Relaxed surfaces of Ca5Ag3Pd24 (Cmm2)

Miller indices refer to the conventional cell with roughly a = 11.4 Å, b = 8.0 Å, c = 11.5 Å. A slab's termination, or an adsorbate's site, needn't be the most stable one. Unless it was free, the lattice is the bulk crystal's, which may come from another functional.

A (310) slab (9 Ag, 15 Ca and 72 Pd atoms), relaxed in r2SCAN with the first 40 atoms held:
96
Lattice="11.4568 0 0 0 13.3496 0 0 0 24.9093" pbc="T T F"
Ca 2.884 12.153 10.52
Pd 5.769 12.153 10.52
Ag 8.558 12.153 10.52
Pd 11.403 12.153 10.52
Pd 9.982 1.186 10.95
Pd 1.45 1.227 10.954
Pd 4.37 1.233 10.99
Pd 7.147 1.21 10.977
Ag 5.761 3.644 11.347
Ca 0 3.655 11.37
Pd 2.958 3.658 11.377
Pd 8.537 3.672 11.405
Pd 1.45 6.082 11.811
Pd 4.37 6.058 11.784
Pd 7.147 6.054 11.81
Pd 9.982 6.06 11.845
Ca 2.896 8.516 12.24
Pd 5.748 8.516 12.24
Ca 8.584 8.516 12.24
Pd 11.448 8.516 12.24
Pd 9.982 10.973 12.634
Pd 1.45 10.951 12.669
Pd 4.37 10.975 12.696
Pd 7.147 10.979 12.67
Ca 0 0.028 13.11
Pd 2.958 0.025 13.103
Ag 5.761 0.039 13.133
Pd 8.537 0.012 13.075
Pd 1.45 2.457 13.526
Pd 4.37 2.45 13.49
Pd 7.147 2.473 13.503
Pd 9.982 2.497 13.53
Ca 2.884 4.88 13.96
Pd 5.769 4.88 13.96
Ag 8.558 4.88 13.96
Pd 11.403 4.88 13.96
Pd 1.45 7.303 14.394
Pd 4.37 7.309 14.43
Pd 7.147 7.286 14.417
Pd 9.982 7.263 14.389
Pd 1.688 8.641 7.65
Ca 0.001 10.97 7.628
Pd 4.37 8.654 7.725
Pd 7.119 8.68 7.739
Pd 9.793 8.659 7.656
Ag 5.727 11.052 7.911
Pd 2.96 11.029 7.995
Pd 8.512 11.041 8.037
Pd 1.399 0.011 8.427
Pd 4.37 0.05 8.432
Pd 7.143 0.035 8.478
Ca 2.882 2.489 8.495
Ca 8.586 2.506 8.453
Pd 10.001 13.344 8.479
Pd 11.444 2.386 8.85
Pd 5.749 2.435 8.901
Pd 1.503 4.827 9.276
Pd 9.974 4.824 9.28
Pd 4.354 4.853 9.301
Pd 7.145 4.851 9.313
Ca 0.004 7.268 9.518
Pd 2.965 7.191 9.614
Pd 8.533 7.196 9.614
Ag 5.762 7.275 9.683
Pd 4.382 9.735 10.127
Pd 1.387 9.766 10.067
Pd 7.138 9.773 10.14
Pd 10.027 9.804 10.078
Ag 5.755 9.707 14.725
Ca 11.45 9.725 14.776
Pd 2.955 9.816 14.849
Pd 8.527 9.794 14.791
Pd 4.34 12.182 15.246
Pd 7.145 12.193 15.205
Pd 1.464 12.198 15.332
Pd 9.987 12.208 15.274
Pd 5.747 1.284 15.593
Pd 11.441 1.305 15.662
Ca 2.88 1.267 15.889
Pd 7.147 3.713 16.012
Pd 9.99 3.72 16.004
Ca 8.582 1.183 16.055
Pd 1.39 3.721 16.058
Pd 4.374 3.724 16.066
Pd 8.535 6.108 16.465
Pd 2.936 6.159 16.513
Ag 5.739 6.081 16.6
Ca 11.448 6.096 16.826
Pd 4.351 8.522 16.863
Pd 7.156 8.492 16.863
Pd 9.915 8.522 16.884
Pd 1.501 8.555 16.901
Pd 5.787 10.858 17.148
Pd 11.378 10.893 17.247
Ag 8.567 10.929 17.302
Ca 2.894 10.954 17.55

A (310) slab (9 Ag, 15 Ca and 72 Pd atoms), relaxed in r2SCAN with the first 40 atoms held:
96
Lattice="11.4568 0 0 0 13.3496 0 0 0 24.9442" pbc="T T F"
Pd 1.45 0.005 10.521
Pd 4.37 13.331 10.493
Pd 7.147 13.327 10.519
Pd 9.982 13.333 10.555
Ca 2.896 2.44 10.95
Pd 5.748 2.44 10.95
Ca 8.584 2.44 10.95
Pd 11.448 2.44 10.95
Pd 9.982 4.897 11.344
Pd 1.45 4.875 11.378
Pd 4.37 4.898 11.406
Pd 7.147 4.903 11.38
Ca 0 7.301 11.82
Pd 2.958 7.298 11.813
Ag 5.761 7.312 11.843
Pd 8.537 7.285 11.785
Pd 1.45 9.73 12.235
Pd 4.37 9.723 12.199
Pd 7.147 9.746 12.212
Pd 9.982 9.77 12.24
Ca 2.884 12.153 12.669
Pd 5.769 12.153 12.669
Ag 8.558 12.153 12.669
Pd 11.403 12.153 12.669
Pd 1.45 1.227 13.103
Pd 4.37 1.233 13.139
Pd 7.147 1.21 13.126
Pd 9.982 1.186 13.099
Ag 5.761 3.644 13.496
Ca 0 3.655 13.519
Pd 2.958 3.658 13.526
Pd 8.537 3.672 13.554
Pd 4.37 6.058 13.933
Pd 1.45 6.082 13.961
Pd 7.147 6.054 13.959
Pd 9.982 6.06 13.995
Ca 2.896 8.516 14.389
Pd 5.748 8.516 14.389
Ca 8.584 8.516 14.389
Pd 11.448 8.516 14.389
Ca 8.579 9.563 7.409
Ca 2.904 9.73 7.372
Pd 0.012 9.782 7.674
Pd 5.741 9.809 7.75
Pd 9.944 12.116 8.003
Pd 1.519 12.155 7.997
Pd 4.356 12.182 8.036
Ca 11.448 1.239 8.131
Pd 7.157 12.152 8.052
Pd 2.959 1.184 8.407
Pd 8.548 1.182 8.41
Ag 5.776 1.268 8.378
Pd 4.383 3.628 8.845
Pd 7.161 3.678 8.833
Pd 10.011 3.685 8.839
Pd 1.399 3.63 8.851
Ca 2.882 6.059 9
Pd 11.401 6.047 9.218
Ag 8.57 6.069 9.182
Pd 5.78 6.074 9.308
Pd 9.989 8.419 9.604
Pd 1.481 8.453 9.603
Pd 4.342 8.466 9.684
Pd 7.155 8.458 9.679
Ca 0.012 10.942 10.132
Pd 2.956 10.855 10.05
Pd 8.537 10.866 10.095
Ag 5.747 10.937 10.157
Pd 7.144 10.976 14.741
Pd 1.389 10.917 14.837
Pd 4.389 10.958 14.777
Pd 10.018 10.963 14.786
Pd 8.534 0.092 15.25
Pd 2.967 0.125 15.314
Ag 5.748 0.088 15.292
Ca 0.017 0.072 15.428
Pd 1.513 2.501 15.618
Pd 4.362 2.49 15.591
Pd 7.165 2.48 15.619
Pd 9.938 2.508 15.639
Pd 5.78 4.847 16.006
Pd 11.408 4.889 16.072
Ag 8.577 4.868 16.151
Ca 2.884 4.816 16.447
Pd 4.382 7.237 16.474
Pd 7.153 7.214 16.502
Pd 10.026 7.236 16.499
Pd 1.41 7.274 16.478
Pd 2.982 9.613 16.908
Ag 5.768 9.591 16.94
Pd 8.531 9.608 16.911
Pd 4.384 11.979 17.199
Pd 7.126 11.981 17.17
Pd 9.793 12.002 17.25
Ca 0.005 9.682 17.251
Pd 1.709 11.998 17.264

A (110) slab (6 Ag, 10 Ca and 48 Pd atoms), relaxed in r2SCAN with the first 24 atoms held:
64
Lattice="6.9824 0 0 0 11.4568 0 0 0 27.416" pbc="T T F"
Pd 4.623 1.45 11.637
Pd 4.588 4.37 11.649
Pd 4.597 7.147 11.624
Pd 4.621 9.982 11.596
Ca 6.953 2.896 12.463
Pd 6.953 5.748 12.463
Ca 6.953 8.584 12.463
Pd 6.953 11.448 12.463
Pd 2.3 1.45 13.289
Pd 2.335 4.37 13.277
Pd 2.326 7.147 13.302
Pd 2.302 9.982 13.33
Ca 4.63 0 14.1
Pd 4.623 2.958 14.105
Ag 4.65 5.761 14.086
Pd 4.598 8.537 14.123
Pd 6.948 1.45 14.935
Pd 6.924 4.37 14.963
Pd 6.951 7.147 14.963
Pd 0.003 9.982 14.951
Ca 2.288 2.884 15.751
Pd 2.288 5.769 15.751
Ag 2.288 8.558 15.751
Pd 2.288 11.403 15.751
Ca 6.882 11.389 7.425
Ag 6.955 5.732 7.645
Pd 0.171 8.515 7.72
Pd 0.341 2.929 7.752
Pd 2.338 1.294 8.409
Pd 2.36 9.964 8.412
Pd 2.334 4.483 8.516
Pd 2.356 7.187 8.489
Ca 4.666 2.908 8.815
Ag 4.693 8.586 9.064
Pd 4.604 5.801 9.229
Pd 4.611 11.39 9.196
Pd 6.889 1.404 9.951
Pd 6.921 4.357 10.036
Pd 6.932 7.137 10.037
Pd 6.913 10.028 9.969
Pd 2.358 2.941 10.782
Pd 2.362 8.55 10.848
Ca 2.278 -0.001 10.86
Ag 2.258 5.769 10.894
Pd 4.58 1.496 16.613
Pd 4.625 4.338 16.555
Pd 4.611 7.167 16.556
Pd 4.561 9.934 16.6
Ca 6.919 0.007 17.332
Ag 6.964 5.741 17.33
Pd 6.874 2.94 17.385
Pd 6.922 8.543 17.355
Pd 2.29 4.373 18.232
Pd 2.309 7.144 18.172
Pd 2.303 9.994 18.192
Pd 2.295 1.4 18.266
Pd 4.686 5.746 18.899
Pd 4.613 11.437 18.944
Ca 4.488 2.885 19.357
Ca 4.509 8.577 19.382
Pd 6.974 1.449 19.71
Pd 0.006 4.346 19.686
Pd 0.041 7.137 19.664
Pd 0.023 10.015 19.694

A (001) slab (3 Ag, 5 Ca and 24 Pd atoms), relaxed in r2SCAN with the first 16 atoms held:
32
Lattice="6.9824 0 0 -2.3473 6.5761 0 0 0 25.0265" pbc="T T F"
Pd 2.346 0.788 10.429
Pd -0.047 2.474 10.429
Pd 4.682 4.102 10.429
Pd 2.289 5.788 10.429
Pd 0 0 11.828
Ag 4.62 1.665 11.82
Pd 2.318 3.288 11.808
Ag 0.015 4.911 11.82
Pd 2.319 0.788 13.207
Pd -0.038 2.449 13.207
Pd 4.673 4.127 13.207
Pd 2.316 5.788 13.207
Ag 0 0 14.617
Pd 4.672 1.628 14.597
Ca 2.318 3.288 14.643
Pd -0.037 4.948 14.597
Pd 2.398 0.774 7.678
Pd -0.077 2.519 7.678
Pd 4.712 4.058 7.678
Pd 2.237 5.802 7.678
Ca 0 0 8.853
Ca 2.318 3.288 8.872
Pd 4.648 1.646 9.023
Pd -0.012 4.93 9.023
Pd 2.307 0.777 16.078
Pd -0.043 2.434 16.078
Pd 4.679 4.142 16.078
Pd 2.328 5.799 16.078
Pd 0 0 17.336
Pd 2.318 3.288 17.363
Ca 4.64 1.651 17.592
Ca -0.005 4.925 17.592

A (112) slab (9 Ag, 15 Ca and 72 Pd atoms), relaxed in r2SCAN with the first 36 atoms held:
96
Lattice="6.9824 0 0 -2.2878 17.4424 0 0 0 27.9472" pbc="T T F"
Ca 2.318 3.159 11.798
Pd 0 7.49 11.765
Ca 4.665 11.907 11.829
Pd 2.347 16.273 11.835
Pd -0.015 4.731 12.284
Pd 2.316 0.33 12.357
Pd 4.66 9.093 12.363
Pd 2.301 13.488 12.406
Pd -0.037 1.876 12.853
Ca 4.641 6.281 12.889
Ag -0.015 15.012 12.923
Pd 2.335 10.709 12.954
Pd 4.65 3.424 13.423
Pd 2.323 7.863 13.435
Pd 4.667 16.584 13.392
Pd 0.047 12.261 13.475
Ag 4.635 0.662 13.939
Pd 2.318 5.04 13.958
Ca 0 9.42 13.98
Pd 4.665 13.78 13.98
Pd 2.35 2.202 14.487
Pd -0.012 6.622 14.516
Pd 2.31 15.331 14.484
Pd 4.636 10.989 14.583
Ca -0.005 3.811 15.04
Pd 0.037 16.863 14.992
Pd 4.647 8.227 15.117
Ag 2.362 12.565 15.055
Pd -0.062 0.995 15.538
Pd 4.647 5.375 15.601
Pd 2.346 9.801 15.618
Pd 0.038 14.067 15.585
Pd 4.635 2.531 16.084
Ca 2.318 6.948 16.149
Ca 4.665 15.643 16.118
Pd 0 11.314 16.155
Ca 0.005 17.089 7.495
Pd -0.24 3.712 7.747
Pd 6.805 1.08 8.224
Pd 4.513 5.236 8.242
Pd 2.475 9.579 8.233
Pd -0.377 14.206 8.326
Ca 0.059 11.243 8.35
Ag 4.415 2.503 8.581
Pd 2.38 6.826 8.659
Pd 4.598 15.865 8.677
Pd 2.165 4.065 9.029
Pd 4.613 12.671 9.149
Pd 0.073 8.44 9.154
Pd 2.296 17.271 9.223
Ca 2.319 14.34 9.384
Pd 2.19 1.321 9.647
Ag -0.006 5.691 9.59
Pd 4.755 9.953 9.621
Pd 4.737 7.251 10.072
Pd 2.319 11.561 10.175
Pd -0.135 2.87 10.265
Pd 0.024 16.005 10.267
Pd 4.65 4.398 10.733
Ag 6.957 0.086 10.798
Ca 2.355 8.755 10.808
Pd 0.063 13.163 10.787
Pd 2.282 5.938 11.246
Pd 0.018 10.372 11.218
Pd 4.674 14.737 11.24
Pd 4.622 1.595 11.297
Pd 2.357 17.174 16.635
Pd -0.028 8.517 16.72
Pd 4.675 12.825 16.652
Pd 2.363 4.141 16.775
Ca 2.277 1.281 17.119
Pd -0.06 5.742 17.217
Ag 4.628 10.077 17.181
Pd 2.334 14.375 17.161
Pd 2.304 11.596 17.708
Pd 0.101 15.867 17.702
Pd -0.097 2.81 17.816
Pd 4.714 7.304 17.761
Pd 6.936 0.065 18.293
Pd 2.323 8.894 18.327
Ag 0.014 13.079 18.302
Pd 4.596 1.56 18.723
Ca 4.665 4.505 18.672
Pd 2.398 6.224 18.791
Pd -0.051 10.353 18.781
Pd 4.74 14.655 18.82
Pd 2.276 2.957 19.312
Pd 4.616 11.904 19.268
Ag 0.042 7.596 19.391
Pd 0.394 4.77 19.635
Pd 2.254 0.256 19.733
Pd 4.676 9.166 19.721
Pd 2.381 13.474 19.712
Ca 2.516 16.319 19.687
Pd 0.062 14.991 20.234
Ca 2.196 10.69 20.46

A (010) slab (9 Ag, 15 Ca and 72 Pd atoms), relaxed in r2SCAN with the first 32 atoms held:
96
Lattice="11.4144 0 0 0 11.4568 0 0 0 25.1176" pbc="T T F"
Ca 2.842 0 11.533
Ca 8.572 0 11.533
Ca 0 2.896 11.533
Ca 5.707 2.884 11.533
Pd 2.85 2.958 11.533
Pd 8.564 2.958 11.533
Pd 0 5.748 11.533
Ag 2.817 5.761 11.533
Pd 5.707 5.769 11.533
Ag 8.597 5.761 11.533
Pd 2.881 8.537 11.533
Pd 8.533 8.537 11.533
Ca 0 8.584 11.533
Ag 5.707 8.558 11.533
Pd 0 11.448 11.533
Pd 5.707 11.403 11.533
Pd 4.279 1.45 13.538
Pd 7.135 1.45 13.538
Pd 4.244 4.37 13.528
Pd 7.171 4.37 13.528
Pd 4.265 7.147 13.513
Pd 7.149 7.147 13.513
Pd 4.3 9.982 13.503
Pd 7.114 9.982 13.503
Pd 1.428 1.45 13.55
Pd 9.986 1.45 13.55
Pd 1.464 4.37 13.56
Pd 9.951 4.37 13.56
Pd 1.442 7.147 13.575
Pd 9.972 7.147 13.575
Pd 1.407 9.982 13.585
Pd 10.008 9.982 13.585
Ca 5.707 2.929 7.306
Ca 0 2.977 7.266
Ca 5.707 8.507 7.261
Ca 2.832 11.422 7.284
Ca 8.582 11.422 7.284
Ag 2.891 5.742 7.488
Ag 8.524 5.742 7.488
Pd 0 5.83 7.647
Ag 0 8.613 7.556
Pd 2.86 2.964 7.7
Pd 8.554 2.964 7.7
Pd 5.707 5.728 7.708
Pd 2.811 8.513 7.681
Pd 8.604 8.513 7.681
Pd 0 11.416 7.699
Pd 5.707 11.427 7.729
Pd 4.263 1.447 9.477
Pd 7.152 1.447 9.477
Pd 1.421 1.465 9.453
Pd 9.994 1.465 9.453
Pd 1.425 4.374 9.51
Pd 9.99 4.374 9.51
Pd 1.45 7.134 9.547
Pd 9.964 7.134 9.547
Pd 4.3 9.947 9.51
Pd 7.114 9.947 9.51
Pd 1.448 10.015 9.508
Pd 9.967 10.015 9.508
Pd 4.242 4.368 9.565
Pd 7.172 4.368 9.565
Pd 4.28 7.156 9.56
Pd 7.134 7.156 9.56
Pd 5.707 0.001 15.542
Pd 2.858 2.939 15.529
Pd 8.557 2.939 15.529
Pd 5.707 5.745 15.518
Pd 0 5.773 15.507
Pd 2.82 8.542 15.518
Pd 8.594 8.542 15.518
Ag 0 8.586 15.529
Pd 0 11.409 15.54
Ca 2.865 0.006 15.58
Ca 8.55 0.006 15.58
Ca 0 2.871 15.579
Ca 5.707 2.881 15.567
Ag 2.883 5.742 15.551
Ag 8.532 5.742 15.551
Ca 5.707 8.6 15.581
Pd 1.409 7.156 17.446
Pd 10.005 7.156 17.446
Pd 4.265 4.344 17.515
Pd 7.149 4.344 17.515
Pd 1.447 4.364 17.49
Pd 9.968 4.364 17.49
Pd 4.246 7.143 17.503
Pd 7.168 7.143 17.503
Pd 1.402 9.965 17.493
Pd 10.012 9.965 17.493
Pd 1.43 1.443 17.551
Pd 9.985 1.443 17.551
Pd 4.281 1.456 17.569
Pd 7.133 1.456 17.569
Pd 4.275 10.019 17.566
Pd 7.14 10.019 17.566

A (101) slab (9 Ag, 15 Ca and 72 Pd atoms), relaxed in r2SCAN with the first 32 atoms held:
96
Lattice="8.0454 0 0 0 16.1724 0 0 0 25.2351" pbc="T T F"
Pd 4.023 0.025 11.553
Pd 2.052 2.051 11.568
Pd 5.993 2.051 11.568
Pd 0 4.082 11.606
Pd 4.023 4.05 11.574
Pd 2.018 6.124 11.624
Pd 6.028 6.124 11.624
Pd 0 12.203 11.64
Pd 4.023 12.188 11.626
Pd 1.98 14.197 11.592
Pd 6.065 14.197 11.592
Pd 0 16.159 11.592
Pd 0 8.195 11.68
Pd 4.023 8.2 11.676
Pd 1.995 10.179 11.69
Pd 6.05 10.179 11.69
Pd 1.971 0.008 13.618
Pd 6.075 0.008 13.618
Ca 0 2.082 13.625
Ca 4.023 2.066 13.642
Pd 2.018 4.107 13.647
Pd 6.028 4.107 13.647
Ca 4.023 6.131 13.648
Ag 4.023 10.209 13.63
Pd 1.98 12.161 13.635
Pd 6.065 12.161 13.635
Ag 0 14.179 13.609
Ca 4.023 14.197 13.627
Ca 0 6.14 13.656
Pd 2.027 8.217 13.659
Pd 6.018 8.217 13.659
Ag 0 10.157 13.682
Pd 2.056 1.994 7.646
Pd 5.989 1.994 7.646
Pd 4.023 4.023 7.625
Pd 0 4.056 7.592
Pd 2.018 6.117 7.568
Pd 6.028 6.117 7.568
Pd 0 8.162 7.567
Pd 4.023 8.173 7.566
Pd 2.012 10.214 7.592
Pd 6.033 10.214 7.592
Pd 0 12.258 7.661
Pd 4.023 12.255 7.673
Pd 2.028 14.204 7.704
Pd 6.018 14.204 7.704
Pd 0 16.15 7.66
Pd 4.023 16.15 7.722
Ag 4.023 2.036 9.585
Ca 0 2.051 9.568
Pd 2.049 4.051 9.599
Pd 5.997 4.051 9.599
Ca 0 6.119 9.562
Ca 4.023 6.137 9.563
Pd 2.009 8.16 9.616
Pd 6.036 8.16 9.616
Ca 0 10.168 9.577
Ca 4.023 10.174 9.589
Pd 1.997 12.237 9.648
Pd 6.049 12.237 9.648
Ag 0 14.207 9.612
Pd 2.036 16.164 9.64
Pd 6.01 16.164 9.64
Ag 4.023 14.157 9.668
Pd 0 0.01 15.646
Pd 4.023 8.226 15.611
Pd 2.009 10.154 15.624
Pd 6.037 10.154 15.624
Pd 4.023 12.129 15.608
Pd 0 12.151 15.64
Pd 4.023 0.053 15.692
Pd 2.002 2.136 15.744
Pd 6.044 2.136 15.744
Pd 0 4.145 15.711
Pd 4.023 4.134 15.71
Pd 2.006 6.185 15.66
Pd 6.039 6.185 15.66
Pd 0 8.217 15.675
Pd 1.946 14.175 15.658
Pd 6.099 14.175 15.658
Pd 1.995 0.05 17.482
Pd 6.051 0.05 17.482
Pd 1.996 4.261 17.545
Pd 6.05 4.261 17.545
Pd 2.079 8.162 17.523
Pd 5.967 8.162 17.523
Pd 2.033 12.109 17.471
Pd 6.013 12.109 17.471
Ag 4.023 6.179 17.655
Ag 0 6.263 17.664
Ag 4.023 10.17 17.665
Ca 0 2.172 17.922
Ca 4.023 2.176 17.915
Ca 4.023 14.142 17.864
Ca 0 14.152 17.926
Ca 0 10.071 17.955
